Relaxed point defects in LaIr4Sn3Sb9 (R3)

Each is one defect in a periodic cell, named by the atoms that it adds and removes. Nearby atoms may have rearranged, and its site needn't be the most stable one. Unless it was free, the lattice is the bulk crystal's, which may come from another functional.

One interstitial Sb atom (Ir16La4Sb37Sn12, charge -1), relaxed in r2SCAN+rVV10:
69
Lattice="6.5968 -3.8087 -10.7698 0 7.6173 -10.7698 6.5968 3.8087 10.7698" pbc="T T T"
Ir 6.618 3.84 -17.531
Sb 4.335 3.961 -16.174
Sb 5.965 1.818 -14.114
La 6.883 4.596 -13.306
Sn 8.836 1.359 -12.526
Sn 3.326 3.156 -12.51
Ir 6.552 0.025 -12.193
Ir 9.882 5.714 -12.127
Ir 3.312 5.779 -12.135
Sb 5.363 1.962 -10.829
Sb 8.854 3.693 -10.788
Sb 5.594 5.93 -10.766
La 0.303 7.311 -10.809
Sn 7.638 -0.605 -9.838
Sn 2.304 5.056 -9.801
Sn 9.916 6.978 -9.781
Ir 6.595 3.844 -9.413
Sb 3.314 0.761 -9.087
Sb 2.255 7.515 -8.151
Sb 5.587 -1.766 -8.115
Sb 7.629 1.765 -8.118
Sb 4.29 3.934 -8.14
Sb 7.879 5.759 -8.103
Sb 11.969 5.759 -8.129
Sn 1.085 3.202 -7.148
Sn 8.82 8.932 -7.024
Ir 9.892 1.947 -6.797
Ir 3.367 1.927 -6.738
Ir 6.565 7.589 -6.742
Sb 5.589 0.612 -6.366
Sb 9.932 4.53 -6.41
Sb 4.321 6.333 -6.445
La 6.444 3.894 -5.779
Sb 1.102 5.589 -5.495
Sb 7.868 -1.852 -5.441
Sn 8.813 1.294 -4.471
Sn 3.291 3.152 -4.416
Sn 7.679 6.997 -4.428
Ir 9.971 5.695 -4.068
Ir 3.34 5.773 -4.098
Ir 6.567 -0.028 -4.002
Sb 4.295 -1.291 -3.731
Sb 3.348 8.363 -3.737
Sb 11.12 3.265 -3.256
Sb 8.258 3.789 -3.143
Sb 5.584 5.837 -2.751
Sb 10.931 0.099 -2.704
Sb 1.244 1.952 -2.747
Sb 5.368 1.986 -2.744
Sb 7.649 9.366 -2.733
Sn 7.795 -0.272 -1.665
Ir 6.501 3.876 -1.208
Sb 3.308 0.768 -1.047
Sb 5.538 8.219 -1.026
Sb 11.396 1.976 -0.593
Sb 7.681 1.932 0.026
Sb 4.224 3.973 0.014
Sb 7.855 5.775 -0.024
Ir 3.309 1.895 1.318
Ir 6.574 7.651 1.311
Ir 9.818 1.997 1.457
Sb 5.592 0.684 1.7
Sb 4.341 6.32 1.662
La 6.667 3.842 2.483
Sn 3.32 3.145 3.634
Sb 5.678 5.747 5.17
Sb 5.4 1.951 5.305
Sb 8.845 3.724 5.324
Ir 6.63 3.792 6.738

One interstitial Sb atom (Ir16La4Sb37Sn12, charge +2, atomic moments summing to 0.6 μB), relaxed in r2SCAN+rVV10:
69
Lattice="6.5968 -3.8087 -10.7698 0 7.6173 -10.7698 6.5968 3.8087 10.7698" pbc="T T T"
Ir 6.598 3.734 -17.448
Sb 7.838 5.695 -16.153
Sb 4.663 5.83 -14.081
La 6.843 3.515 -13.476
Sn 7.624 6.95 -12.469
Sn 3.299 3.089 -12.424
Ir 6.556 -0.041 -12.083
Ir 9.894 5.649 -12.1
Ir 3.235 5.737 -11.976
Sb 5.37 1.897 -10.773
Sb 8.833 3.654 -10.793
Sb 5.567 5.797 -10.733
Sn 7.65 -0.644 -9.754
Sn 9.891 6.879 -9.778
Sn 2.212 5.053 -9.679
Ir 6.598 3.783 -9.393
Sb 3.32 0.676 -9.068
Sb 5.562 8.17 -9.01
Sb 5.587 -1.97 -8.181
Sb 7.697 1.735 -8.128
Sb 7.853 5.705 -8.081
Sb 11.972 5.682 -8.105
Sb 2.225 7.479 -8.089
Sb 4.322 3.906 -8.04
Sn 9.874 -0.717 -7.055
Sn 8.795 8.827 -7.132
Ir 3.375 1.82 -6.698
Ir 9.924 1.898 -6.727
Ir 6.559 7.54 -6.644
Sb 9.926 4.485 -6.378
Sb 4.272 6.278 -6.376
Sb 5.98 1.785 -5.963
Sb 4.5 -0.529 -5.9
Sb 1.044 5.498 -5.37
Sb 10.926 7.612 -5.348
La 6.855 4.549 -5.184
Sn 8.828 1.291 -4.385
Sn 3.307 3.11 -4.365
Sn 7.758 7.273 -4.281
Ir 6.519 -0.059 -4.06
Ir 9.863 5.649 -4.002
Ir 3.297 5.733 -4.003
Sb 12.13 4.361 -3.655
Sb 3.306 8.33 -3.685
Sb 5.344 1.904 -2.683
Sb 8.834 3.628 -2.656
Sb 10.83 0.098 -2.63
Sb 1.248 1.909 -2.649
Sb 5.568 5.867 -2.623
Sb 7.647 9.465 -2.593
Sn 2.267 5.017 -1.674
Ir 6.578 3.783 -1.274
Sb 10.919 2.468 -0.973
Sb 3.295 0.706 -0.945
Sb 5.566 8.228 -0.929
Sb 7.617 1.704 0.005
Sb 4.263 3.878 -0.008
Sb 7.857 5.7 0.029
Ir 9.883 1.881 1.341
Ir 3.333 1.864 1.394
Ir 6.555 7.529 1.389
Sb 4.313 6.262 1.691
La 6.421 3.772 2.367
Sn 7.66 6.929 3.703
Sb 8.287 3.756 5.014
Sb 5.357 1.917 5.389
Sb 5.557 5.789 5.404
Ir 6.521 3.809 6.907
La 6.624 3.785 10.622

La in place of one Ir atom (Ir15La5Sb36Sn12, charge +2), loosely relaxed in r2SCAN+rVV10:
68
Lattice="6.5968 -3.8087 -10.7698 0 7.6173 -10.7698 6.5968 3.8087 10.7698" pbc="T T T"
La 6.189 4.499 -17.83
Sb 7.611 1.878 -16.231
Sb 8.068 5.79 -15.907
Sb 4.293 6.303 -14.427
La 6.667 3.831 -13.595
Sn 8.816 1.323 -12.52
Sn 7.685 6.99 -12.44
Ir 6.553 -0.028 -12.148
Ir 3.28 5.716 -12.097
Ir 9.963 5.673 -12.083
Sb 5.37 1.916 -10.801
Sb 8.828 3.682 -10.807
Sb 5.578 5.763 -10.803
Sn 7.963 -0.496 -9.989
Sn 2.256 5.022 -9.768
Sn 9.938 6.904 -9.754
Ir 6.602 3.774 -9.378
Sb 5.619 8.143 -9.061
Sb 5.498 -0.769 -8.766
Sb 2.33 7.409 -8.208
Sb 7.689 1.774 -8.057
Sb 4.319 3.897 -8.057
Sb 11.965 5.564 -8.137
Sb 7.875 5.705 -8.081
Sn 1.048 3.206 -7.068
Sn 8.86 8.909 -7.085
Ir 3.3 1.892 -6.708
Ir 9.922 1.893 -6.72
Ir 6.6 7.554 -6.723
Sb 9.902 4.47 -6.357
Sb 4.349 6.265 -6.389
Sb 5.569 0.695 -6.293
La 6.673 3.868 -5.492
Sb 10.704 7.67 -5.09
Sn 8.841 1.259 -4.398
Sn 3.261 3.149 -4.415
Sn 7.622 6.959 -4.385
Ir 3.281 5.754 -4.058
Ir 6.569 -0.045 -3.991
Ir 9.819 5.565 -3.981
Sb 12.161 4.406 -3.715
Sb 3.442 8.313 -3.63
Sb 5.352 1.923 -2.756
Sb 10.893 0.079 -2.707
Sb 1.257 1.912 -2.688
Sb 8.791 3.586 -2.713
Sb 5.559 5.743 -2.739
Sb 7.651 9.314 -2.709
Sn 9.873 6.898 -1.706
Ir 6.585 3.758 -1.311
Sb 10.905 2.434 -1.057
Sb 3.317 0.694 -0.994
Sb 5.573 8.136 -0.989
La 6.628 11.249 -0.299
Sb 7.783 5.71 -0.078
Sb 7.636 1.724 0.001
Sb 4.326 3.922 -0.039
Ir 3.442 1.855 1.345
Ir 9.883 1.932 1.333
Ir 6.559 7.491 1.336
Sb 9.67 4.582 1.734
Sb 4.3 6.257 1.682
La 6.466 3.797 2.533
Sn 3.336 3.082 3.682
Sb 5.444 1.901 5.343
Sb 8.832 3.682 5.354
Sb 5.604 5.779 5.369
Ir 6.616 3.776 6.805

La in place of one Ir atom (Ir15La5Sb36Sn12, charge +4), loosely relaxed in r2SCAN+rVV10:
68
Lattice="6.5968 -3.8087 -10.7698 0 7.6173 -10.7698 6.5968 3.8087 10.7698" pbc="T T T"
La 6.059 4.657 -17.838
Sb 7.557 1.79 -16.167
Sb 8.095 5.77 -15.926
Sb 4.294 6.277 -14.419
La 6.722 3.911 -13.56
Sn 8.808 1.329 -12.5
Sn 7.688 6.998 -12.436
Ir 6.542 -0.065 -12.101
Ir 3.289 5.695 -12.081
Ir 9.967 5.665 -12.062
Sb 5.372 1.928 -10.785
Sb 8.841 3.677 -10.777
Sb 5.588 5.746 -10.793
Sn 8.065 -0.461 -10
Sn 9.937 6.928 -9.76
Sn 2.253 5.046 -9.748
Ir 6.612 3.766 -9.36
Sb 5.626 8.118 -9.067
Sb 5.502 -0.694 -8.981
Sb 2.289 7.475 -8.182
Sb 7.708 1.761 -8.059
Sb 4.314 3.901 -8.052
Sb 7.892 5.699 -8.064
Sb 12.056 5.575 -8.032
Ir 3.321 1.889 -6.687
Ir 9.931 1.882 -6.71
Ir 6.599 7.551 -6.723
Sb 4.315 6.295 -6.395
Sb 5.576 0.635 -6.338
Sb 9.897 4.457 -6.344
La 6.638 3.796 -5.547
Sb 10.691 7.633 -5.059
Sn 8.837 1.227 -4.403
Sn 3.267 3.154 -4.404
Sn 7.635 6.955 -4.402
Ir 6.564 -0.085 -4.009
Ir 9.816 5.537 -3.961
Ir 3.265 5.767 -4.044
Sb 12.14 4.375 -3.662
Sb 3.464 8.321 -3.617
Sb 5.376 1.903 -2.758
Sb 10.899 0.051 -2.715
Sb 1.274 1.9 -2.677
Sb 8.765 3.571 -2.713
Sb 5.541 5.732 -2.716
Sb 7.655 9.301 -2.693
Sn 9.865 6.884 -1.687
Ir 6.583 3.752 -1.302
Sb 10.863 2.416 -1.087
Sb 3.342 0.679 -0.99
Sb 5.583 8.139 -0.964
La 6.651 11.305 -0.294
Sb 7.773 5.71 -0.056
Sb 7.626 1.716 0.008
Sb 4.35 3.936 -0.023
Ir 3.476 1.85 1.344
Ir 9.889 1.921 1.336
Ir 6.565 7.511 1.375
Sb 4.315 6.262 1.707
Sb 9.62 4.575 1.777
La 6.433 3.756 2.565
Sn 8.842 1.301 3.678
Sn 3.35 3.075 3.686
Sn 7.646 6.967 3.724
Sb 5.457 1.896 5.352
Sb 8.832 3.677 5.36
Sb 5.6 5.77 5.397
Ir 6.629 3.764 6.814

La in place of one Ir atom (Ir15La5Sb36Sn12, charge -2), loosely relaxed in r2SCAN+rVV10:
68
Lattice="6.5968 -3.8087 -10.7698 0 7.6173 -10.7698 6.5968 3.8087 10.7698" pbc="T T T"
Ir 6.67 3.912 -17.267
Sb 4.329 6.25 -14.424
La 6.598 3.897 -13.799
Sn 8.744 1.288 -12.561
Sn 7.642 6.989 -12.426
Ir 6.557 -0.081 -12.115
Ir 3.25 5.718 -12.068
Ir 9.926 5.716 -12.144
Sb 8.612 3.755 -11.021
Sb 5.366 1.919 -10.814
Sb 5.54 5.766 -10.786
Sn 7.643 -0.686 -9.769
Sn 9.878 7 -9.838
Sn 2.105 5.057 -9.719
Sb 10.332 2.072 -9.435
Ir 6.59 3.802 -9.357
Sb 3.306 0.769 -9.018
Sb 5.554 8.141 -9.047
Sb 12.467 6.73 -8.755
Sb 5.591 -1.771 -8.064
Sb 7.632 1.709 -8.119
Sb 7.912 5.723 -8.091
Sb 4.347 3.928 -8.019
Sb 2.294 7.449 -8.035
Sn 1.385 3.056 -6.89
Ir 9.908 1.894 -6.776
Ir 6.621 7.585 -6.725
Ir 3.544 1.842 -6.6
Sb 9.946 4.555 -6.428
Sb 4.396 6.266 -6.351
Sb 5.693 0.543 -6.313
La 6.772 3.79 -5.632
Sb 2.301 -0.139 -5.399
Sb 1.03 5.551 -5.363
Sb 10.89 7.687 -5.4
Sb 7.957 -1.821 -5.335
Sn 8.839 1.326 -4.415
Sn 3.464 3.169 -4.368
Sn 7.655 6.979 -4.39
Ir 6.606 -0.061 -3.969
Ir 9.903 5.693 -4.001
Ir 3.316 5.76 -4.019
Sb 12.13 4.395 -3.67
Sb 3.373 8.347 -3.691
Sb 10.859 0.13 -2.76
Sb 1.33 2.007 -2.833
Sb 5.425 1.887 -2.719
Sb 8.789 3.717 -2.704
Sb 5.603 5.812 -2.693
Sb 7.598 9.321 -2.681
Sn 9.848 6.896 -1.645
Ir 6.598 3.78 -1.265
Sb 3.29 0.671 -1.006
Sb 10.863 2.502 -0.998
Sb 5.535 8.2 -0.917
Sb 4.205 3.682 -0.217
Sb 7.623 1.743 0.025
Sb 7.703 5.77 0.195
Ir 3.32 1.808 1.361
Ir 9.842 1.998 1.372
La 5.768 7.665 2.265
La 6.513 3.691 2.415
Sn 8.853 1.317 3.699
Sn 3.334 3.101 3.65
Sb 5.429 1.932 5.316
Sb 5.619 5.819 5.309
Ir 6.617 3.818 6.752
La 6.655 4.094 10.139

La in place of one Ir atom (Ir15La5Sb36Sn12, charge +1, atomic moments summing to 0.6 μB), loosely relaxed in r2SCAN+rVV10:
68
Lattice="6.5968 -3.8087 -10.7698 0 7.6173 -10.7698 6.5968 3.8087 10.7698" pbc="T T T"
La 6.206 4.449 -17.823
Sb 7.6 1.864 -16.222
Sb 8.064 5.793 -15.915
Sb 4.296 6.303 -14.425
La 6.645 3.816 -13.605
Sn 8.815 1.325 -12.516
Sn 7.681 6.982 -12.431
Ir 6.556 -0.024 -12.152
Ir 3.276 5.719 -12.102
Ir 9.964 5.675 -12.079
Sb 5.358 1.921 -10.823
Sb 8.823 3.683 -10.81
Sb 5.576 5.766 -10.804
Sn 7.94 -0.513 -9.981
Sn 2.248 5.025 -9.775
Sn 9.945 6.922 -9.755
Ir 6.596 3.776 -9.378
Sb 5.623 8.159 -9.065
Sb 5.519 -0.801 -8.682
Sb 2.34 7.407 -8.204
Sb 7.681 1.77 -8.063
Sb 4.315 3.897 -8.061
Sb 11.95 5.552 -8.137
Sb 7.876 5.71 -8.089
Sn 1.051 3.207 -7.075
Sn 8.853 8.916 -7.092
Ir 3.3 1.89 -6.714
Ir 9.919 1.888 -6.722
Ir 6.6 7.554 -6.725
Sb 9.887 4.464 -6.359
Sb 4.351 6.263 -6.387
Sb 5.578 0.707 -6.269
La 6.67 3.872 -5.492
Sb 10.694 7.674 -5.092
Sn 8.843 1.259 -4.397
Sn 3.266 3.144 -4.416
Sn 7.616 6.957 -4.385
Ir 3.281 5.75 -4.058
Ir 6.575 -0.042 -3.978
Ir 9.81 5.565 -3.989
Sb 12.154 4.398 -3.716
Sb 3.43 8.315 -3.629
Sb 10.893 0.083 -2.702
Sb 1.254 1.916 -2.695
Sb 5.35 1.921 -2.746
Sb 8.798 3.585 -2.706
Sb 5.556 5.746 -2.734
Sb 7.647 9.314 -2.709
Sn 9.876 6.897 -1.707
Ir 6.582 3.759 -1.31
Sb 3.313 0.695 -0.995
Sb 10.917 2.439 -1.037
Sb 5.572 8.142 -0.989
La 6.635 11.264 -0.307
Sb 7.788 5.711 -0.074
Sb 7.638 1.727 0
Sb 4.324 3.92 -0.033
Ir 3.434 1.853 1.342
Ir 9.871 1.953 1.336
Ir 6.55 7.494 1.332
Sb 9.726 4.603 1.694
Sb 4.299 6.248 1.678
La 6.528 3.822 2.523
Sn 3.348 3.083 3.672
Sb 5.44 1.901 5.338
Sb 8.832 3.682 5.35
Sb 5.604 5.772 5.361
Ir 6.613 3.774 6.801

La in place of one Ir atom (Ir15La5Sb36Sn12, charge +5, atomic moments summing to 0.6 μB), loosely relaxed in r2SCAN+rVV10:
68
Lattice="6.5968 -3.8087 -10.7698 0 7.6173 -10.7698 6.5968 3.8087 10.7698" pbc="T T T"
La 6.033 4.734 -17.808
Sb 7.548 1.807 -16.137
Sb 8.168 5.776 -15.914
Sb 4.273 6.267 -14.424
La 6.688 3.888 -13.528
Sn 8.81 1.323 -12.498
Sn 7.686 6.979 -12.442
Ir 6.535 -0.07 -12.086
Ir 3.287 5.689 -12.08
Ir 9.974 5.662 -12.057
Sb 5.369 1.938 -10.785
Sb 8.845 3.675 -10.776
Sb 5.584 5.746 -10.791
Sn 8.091 -0.453 -10.006
Sn 9.945 6.932 -9.757
Sn 2.248 5.054 -9.746
Ir 6.613 3.773 -9.362
Sb 5.631 8.112 -9.071
Sb 5.514 -0.685 -9.033
Sb 2.269 7.503 -8.193
Sb 7.709 1.768 -8.073
Sb 4.308 3.911 -8.057
Sb 7.897 5.705 -8.066
Sb 12.064 5.591 -8.007
Sn 1.049 3.169 -7.038
Ir 3.324 1.895 -6.687
Ir 9.927 1.883 -6.712
Ir 6.588 7.546 -6.725
Sb 4.296 6.304 -6.402
Sb 5.571 0.628 -6.346
Sb 9.895 4.458 -6.346
La 6.618 3.82 -5.57
Sb 5.458 9.509 -5.416
Sb 10.658 7.63 -5.077
Sn 8.832 1.227 -4.407
Sn 3.277 3.14 -4.396
Sn 7.629 6.958 -4.404
Ir 6.566 -0.142 -4.031
Ir 9.814 5.535 -3.959
Ir 3.273 5.749 -4.042
Sb 12.132 4.37 -3.646
Sb 3.487 8.292 -3.593
Sb 5.403 1.874 -2.762
Sb 10.894 0.046 -2.719
Sb 1.274 1.895 -2.668
Sb 8.76 3.572 -2.718
Sb 5.547 5.72 -2.709
Sb 7.65 9.304 -2.691
Sn 9.848 6.882 -1.685
Ir 6.592 3.742 -1.303
Sb 10.852 2.405 -1.095
Sb 3.348 0.673 -0.994
Sb 5.588 8.132 -0.958
La 6.642 11.3 -0.282
Sb 7.627 1.706 0.003
Sb 4.361 3.937 -0.028
Sb 7.77 5.71 -0.049
Ir 3.49 1.852 1.336
Ir 9.887 1.927 1.331
Ir 6.567 7.519 1.387
Sb 4.32 6.265 1.71
Sb 9.628 4.58 1.778
La 6.456 3.763 2.556
Sn 8.824 1.307 3.666
Sn 3.376 3.085 3.664
Sb 8.824 3.685 5.361
Sb 5.597 5.77 5.398
Ir 6.625 3.766 6.817

La in place of one Ir atom (Ir15La5Sb36Sn12, charge +3, atomic moments summing to 0.6 μB), loosely relaxed in r2SCAN+rVV10:
68
Lattice="6.5968 -3.8087 -10.7698 0 7.6173 -10.7698 6.5968 3.8087 10.7698" pbc="T T T"
La 6.138 4.546 -17.846
Sb 7.588 1.85 -16.215
Sb 8.068 5.781 -15.914
Sb 5.566 0.586 -14.461
Sb 4.295 6.297 -14.412
La 6.682 3.863 -13.581
Sn 8.813 1.326 -12.51
Sn 7.685 6.992 -12.43
Ir 6.552 -0.046 -12.123
Ir 3.285 5.708 -12.082
Ir 9.965 5.666 -12.07
Sb 5.373 1.914 -10.783
Sb 8.831 3.676 -10.79
Sb 5.583 5.753 -10.791
Sn 8.017 -0.48 -9.991
Sn 2.251 5.03 -9.754
Sn 9.931 6.913 -9.756
Ir 6.607 3.767 -9.361
Sb 5.627 8.131 -9.058
Sb 5.506 -0.732 -8.857
Sb 2.325 7.433 -8.186
Sb 7.699 1.765 -8.051
Sb 4.314 3.894 -8.05
Sb 11.991 5.554 -8.096
Sb 7.886 5.699 -8.065
Sn 1.046 3.183 -7.053
Sn 8.859 8.91 -7.081
Ir 3.307 1.886 -6.694
Ir 9.928 1.883 -6.71
Ir 6.605 7.551 -6.717
Sb 4.34 6.278 -6.386
Sb 5.569 0.658 -6.307
Sb 9.897 4.459 -6.34
La 6.638 3.827 -5.515
Sb 10.706 7.662 -5.068
Sn 8.837 1.247 -4.396
Sn 3.258 3.151 -4.408
Sn 7.637 6.954 -4.389
Ir 3.275 5.758 -4.05
Ir 6.567 -0.059 -3.987
Ir 9.829 5.556 -3.964
Sb 3.443 8.316 -3.623
Sb 5.363 1.917 -2.751
Sb 10.891 0.065 -2.708
Sb 1.266 1.904 -2.678
Sb 8.786 3.583 -2.71
Sb 5.552 5.739 -2.726
Sb 7.655 9.306 -2.696
Sn 9.874 6.892 -1.689
Ir 6.588 3.756 -1.304
Sb 10.89 2.425 -1.065
Sb 3.329 0.688 -0.986
Sb 5.578 8.133 -0.976
La 6.629 11.275 -0.302
Sb 7.784 5.708 -0.064
Sb 7.636 1.721 0.009
Sb 4.34 3.925 -0.029
Ir 9.893 1.921 1.342
Ir 3.462 1.851 1.351
Ir 6.56 7.493 1.356
Sb 4.305 6.252 1.696
Sb 9.644 4.572 1.76
La 6.447 3.778 2.559
Sn 3.341 3.074 3.691
Sb 5.449 1.894 5.354
Sb 8.831 3.678 5.365
Sb 5.603 5.773 5.387
Ir 6.621 3.768 6.816

La in place of one Ir atom (Ir15La5Sb36Sn12, charge -1, atomic moments summing to 0.6 μB), loosely relaxed in r2SCAN+rVV10:
68
Lattice="6.5968 -3.8087 -10.7698 0 7.6173 -10.7698 6.5968 3.8087 10.7698" pbc="T T T"
Ir 6.672 3.921 -17.26
Sb 7.634 1.772 -16.103
Sb 4.319 6.261 -14.421
La 6.586 3.908 -13.782
Sn 8.744 1.288 -12.567
Sn 7.653 6.984 -12.434
Ir 6.556 -0.08 -12.122
Ir 3.233 5.718 -12.062
Ir 9.936 5.706 -12.138
Sb 8.609 3.752 -11.024
Sb 5.359 1.913 -10.814
Sb 5.54 5.766 -10.799
Sn 7.644 -0.684 -9.775
Sn 9.898 6.981 -9.83
Sn 2.133 5.091 -9.677
Sb 10.312 2.046 -9.439
Ir 6.583 3.802 -9.368
Sb 5.556 8.132 -9.053
Sb 3.295 0.757 -9.025
Sb 12.507 6.723 -8.745
Sb 5.594 -1.771 -8.066
Sb 7.609 1.712 -8.116
Sb 7.904 5.721 -8.097
Sb 4.363 3.94 -8.019
Sb 2.307 7.47 -8.008
Sn 1.403 3.144 -6.885
Ir 9.895 1.9 -6.786
Ir 6.624 7.587 -6.729
Ir 3.527 1.861 -6.626
Sb 9.917 4.56 -6.417
Sb 5.669 0.548 -6.306
Sb 4.406 6.271 -6.343
La 6.766 3.786 -5.613
Sb 2.296 -0.131 -5.418
Sb 10.892 7.692 -5.388
Sb 7.964 -1.82 -5.324
Sn 8.841 1.324 -4.414
Sn 3.475 3.169 -4.368
Sn 7.659 6.98 -4.395
Ir 6.606 -0.06 -3.975
Ir 9.905 5.694 -3.994
Ir 3.33 5.759 -4.014
Sb 12.134 4.394 -3.678
Sb 3.381 8.346 -3.689
Sb 10.868 0.126 -2.756
Sb 1.332 2.012 -2.842
Sb 5.429 1.881 -2.72
Sb 8.796 3.712 -2.701
Sb 5.612 5.804 -2.693
Sb 7.594 9.325 -2.695
Sn 9.836 6.899 -1.64
Ir 6.603 3.769 -1.265
Sb 3.294 0.674 -1.011
Sb 10.868 2.497 -1
Sb 5.547 8.185 -0.926
Sb 4.206 3.671 -0.229
Sb 7.635 1.729 0.02
Sb 7.696 5.75 0.19
Ir 3.323 1.807 1.359
Ir 9.854 1.985 1.372
La 5.706 7.653 2.29
La 6.492 3.644 2.402
Sn 8.859 1.314 3.699
Sn 3.327 3.102 3.651
Sb 5.43 1.933 5.314
Sb 5.596 5.81 5.284
Ir 6.62 3.831 6.735
La 6.671 4.081 10.132

La in place of one Sn atom (Ir16La5Sb36Sn11, charge +1), loosely relaxed in r2SCAN+rVV10:
68
Lattice="6.5968 -3.8087 -10.7698 0 7.6173 -10.7698 6.5968 3.8087 10.7698" pbc="T T T"
Ir 6.562 3.827 -17.438
Sb 7.603 1.771 -16.172
Sb 9.895 4.557 -14.468
La 6.666 3.797 -13.651
Sn 3.316 3.152 -12.553
Sn 8.802 1.301 -12.481
Ir 3.296 5.78 -12.186
Ir 6.538 -0.008 -12.112
Ir 9.922 5.701 -12.108
Sb 5.354 1.962 -10.823
Sb 8.783 3.697 -10.838
Sb 5.59 5.844 -10.83
Sn 7.649 -0.582 -9.788
Sn 9.863 6.938 -9.775
La 2.735 4.694 -9.562
Ir 6.564 3.831 -9.425
Sb 10.855 2.481 -9.084
Sb 12.029 5.745 -8.164
Sb 2.144 7.516 -8.212
Sb 5.56 -1.803 -8.107
Sb 7.611 1.767 -8.081
Sb 7.83 5.741 -8.068
Sb 4.824 3.782 -7.45
Sn 9.874 -0.666 -7.108
Ir 3.239 1.841 -6.734
Ir 9.85 1.954 -6.719
Ir 6.538 7.616 -6.737
Sb 5.549 0.596 -6.377
Sb 9.917 4.556 -6.428
Sb 4.273 6.324 -6.412
Sb 7.843 -1.868 -5.404
Sb 10.868 7.723 -5.396
La 6.936 3.823 -5.119
Sn 8.865 1.259 -4.373
Sn 3.269 3.141 -4.409
Sn 7.637 7.051 -4.41
Ir 6.558 -0.009 -4.029
Ir 9.887 5.677 -4.049
Ir 3.238 5.774 -4.045
Sb 4.32 -1.313 -3.752
Sb 12.141 4.399 -3.692
Sb 10.898 0.119 -2.663
Sb 1.228 1.94 -2.685
Sb 5.342 1.932 -2.737
Sb 5.528 5.825 -2.727
Sb 7.628 9.395 -2.696
Sb 8.899 3.676 -2.636
Sn 7.665 -0.587 -1.715
Ir 6.581 3.807 -1.336
Sb 3.259 0.724 -0.992
Sb 10.94 2.478 -0.963
Sb 5.548 8.195 -0.951
La 13.156 0.009 -0.091
Sb 7.613 1.764 0.009
Sb 4.273 3.94 -0.034
Sb 7.816 5.739 -0.031
Ir 3.325 1.924 1.341
Ir 9.875 1.95 1.352
Ir 6.518 7.532 1.358
Sb 5.542 0.625 1.71
Sb 9.874 4.544 1.689
La 6.59 3.878 2.493
Sn 8.81 1.31 3.682
Sn 7.6 6.986 3.706
Sb 5.358 1.959 5.325
Sb 8.781 3.687 5.349
Sb 5.542 5.801 5.352
Ir 6.567 3.816 6.785

La in place of one Sn atom (Ir16La5Sb36Sn11, charge -1), loosely relaxed in r2SCAN+rVV10:
68
Lattice="6.5968 -3.8087 -10.7698 0 7.6173 -10.7698 6.5968 3.8087 10.7698" pbc="T T T"
Ir 6.567 3.819 -17.449
Sb 7.605 1.775 -16.17
Sb 9.881 4.553 -14.471
La 6.626 3.86 -13.68
Sn 3.304 3.173 -12.55
Sn 8.799 1.31 -12.496
Ir 3.3 5.784 -12.175
Ir 6.544 -0.006 -12.116
Ir 9.899 5.699 -12.115
Sb 8.773 3.694 -10.852
Sb 5.349 1.969 -10.839
Sb 5.561 5.837 -10.827
La 0.099 7.526 -10.843
Sn 7.641 -0.603 -9.79
Sn 9.878 6.938 -9.783
La 2.753 4.596 -9.519
Ir 6.568 3.826 -9.441
Sb 10.833 2.474 -9.087
Sb 12.006 5.745 -8.158
Sb 2.16 7.485 -8.219
Sb 5.568 -1.807 -8.126
Sb 7.601 1.761 -8.078
Sb 7.831 5.735 -8.076
Sb 4.914 3.763 -7.377
Sn 9.88 -0.672 -7.121
Ir 3.219 1.851 -6.758
Ir 9.847 1.946 -6.715
Ir 6.542 7.613 -6.736
Sb 5.526 0.591 -6.384
Sb 9.906 4.551 -6.42
Sb 4.285 6.311 -6.421
Sb 7.837 -1.863 -5.422
Sb 12.131 1.998 -5.4
Sb 10.868 7.748 -5.408
La 6.957 3.891 -5.037
Sn 8.866 1.273 -4.36
Sn 3.279 3.131 -4.424
Sn 7.647 7.078 -4.402
Ir 6.563 0.001 -4.053
Ir 9.889 5.69 -4.05
Ir 3.247 5.768 -4.055
Sb 4.314 -1.301 -3.749
Sb 12.142 4.42 -3.684
Sb 5.348 1.938 -2.751
Sb 1.235 1.932 -2.679
Sb 5.539 5.846 -2.732
Sb 7.612 9.392 -2.661
Sb 10.906 0.116 -2.65
Sb 8.927 3.683 -2.608
Sn 7.647 -0.589 -1.724
Ir 6.584 3.82 -1.34
Sb 3.272 0.716 -0.996
Sb 10.967 2.451 -0.952
Sb 5.538 8.224 -0.954
Sb 7.605 1.768 -0.003
Sb 4.27 3.935 -0.037
Sb 7.791 5.756 -0.03
Ir 3.326 1.911 1.331
Ir 9.862 1.951 1.342
Ir 6.476 7.533 1.372
Sb 5.547 0.627 1.707
Sb 9.849 4.551 1.673
La 6.57 3.888 2.506
Sn 8.797 1.317 3.666
Sn 7.576 6.994 3.701
Sb 5.364 1.955 5.33
Sb 8.769 3.682 5.326
Ir 6.569 3.814 6.788
